Relaxed structures from a DFT study of the aqueous cleavage of the Si-N bond of Si(OSiH3)2(OH)-NHSiH3 (a cluster model of silicon oxynitride) by HF with H3O⁺; 3 further explicit waters, its parts already together

They can include metastable forms and fragments. Learned potentials proposed many of the starting structures.

The reactants' complex (1 F, 21 H, 1 N, 7 O and 4 Si atoms, charge +1, singlet), relaxed in B3LYP-D4 in a continuum of water:
34
pbc="F F F"
O -2.222 0.372 0.125
Si -0.735 0.982 0.135
O -0.764 2.466 0.747
Si -0.538 4.105 0.681
O 0.049 0.881 -1.254
Si 0.437 1.017 -2.853
N 0.267 0.023 1.305
Si 0.449 0.634 3.021
F -0.331 -2.208 -2.589
O 2.745 -0.5 0.033
O -0.66 -2.636 1.126
O -2.444 -2.064 -0.894
O 1.237 -2.644 -0.837
H -2.384 -0.527 -0.282
H -1.864 4.761 0.654
H 0.212 4.508 1.89
H 0.228 4.44 -0.541
H 1.594 0.138 -3.125
H -0.725 0.639 -3.685
H 0.805 2.427 -3.119
H 1.225 -0.099 0.89
H 1.109 -0.46 3.759
H -0.912 0.904 3.518
H 1.284 1.845 2.946
H 0.383 -2.374 -1.846
H 3.091 0.156 -0.593
H -0.109 -0.961 1.338
H 3.504 -0.761 0.579
H -1.451 -2.612 0.541
H -0.856 -3.256 1.845
H -3.289 -2.416 -1.213
H -1.802 -2.15 -1.635
H 0.652 -2.755 -0.047
H 1.816 -1.873 -0.622

The products' complex (1 F, 21 H, 1 N, 7 O and 4 Si atoms, charge +1, singlet), relaxed in B3LYP-D4 in a continuum of water:
34
pbc="F F F"
O -0.864 -0.513 1.726
Si -2.049 -1.023 0.757
O -1.745 -2.45 0.083
Si -0.909 -3.503 -0.875
O -2.372 0.116 -0.334
Si -2.861 0.583 -1.842
N 0.43 1.718 0.504
Si -0.407 3.334 0.514
F -3.375 -1.209 1.645
O 3.153 1.661 1.372
O 0.924 0.148 -1.851
O 1.292 -1.895 2.032
O 2.775 -0.811 0.059
H -0.049 1.005 1.096
H -0.283 -2.755 -1.992
H 0.135 -4.167 -0.063
H -1.865 -4.502 -1.402
H -4.289 0.969 -1.788
H -2.67 -0.542 -2.787
H -2.035 1.74 -2.252
H 0.498 1.278 -0.439
H 0.273 4.151 -0.508
H -0.227 3.867 1.877
H -1.822 3.084 0.192
H 3.775 2.325 1.032
H 1.859 -1.572 1.278
H 3.307 1.637 2.33
H 1.182 -2.848 1.89
H 0.363 -0.568 -2.191
H 1.303 0.566 -2.641
H -0.046 -1.099 1.879
H 1.413 1.779 0.857
H 2.164 -0.534 -0.658
H 3.022 0.029 0.501

An intermediate (1 F, 21 H, 1 N, 7 O and 4 Si atoms, charge +1, singlet), relaxed in B3LYP-D4 in a continuum of water:
34
pbc="F F F"
O -0.865 -2.069 0.305
Si -0.221 -0.865 1.264
O -0.923 0.649 1.26
Si -1.626 1.507 2.504
O 1.224 -1.041 2.048
Si 1.757 -1.452 3.554
N 0.838 -0.337 -0.308
Si 2.165 0.852 0.019
F -1.122 -1.369 2.624
O 1.115 0.609 -3.949
O -1.666 1.964 -1.11
O -1.341 0.428 -3.138
O -1.665 -1.952 -2.298
H -1.498 -2.648 0.758
H -0.775 1.44 3.713
H -1.721 2.907 2.032
H -2.981 0.992 2.803
H 1.371 -2.845 3.884
H 3.234 -1.341 3.532
H 1.208 -0.53 4.576
H 1.251 -1.196 -0.692
H 1.751 1.746 1.113
H 2.358 1.623 -1.231
H 3.38 0.084 0.345
H 1.189 0.885 -4.877
H 1.626 1.267 -3.45
H 0.222 0.002 -1.054
H -1.462 -0.544 -2.803
H -1.378 1.508 -0.289
H -1.113 2.76 -1.169
H -0.38 0.525 -3.46
H -1.467 1.056 -2.334
H -1.342 -2.025 -1.365
H -1.14 -2.589 -2.807
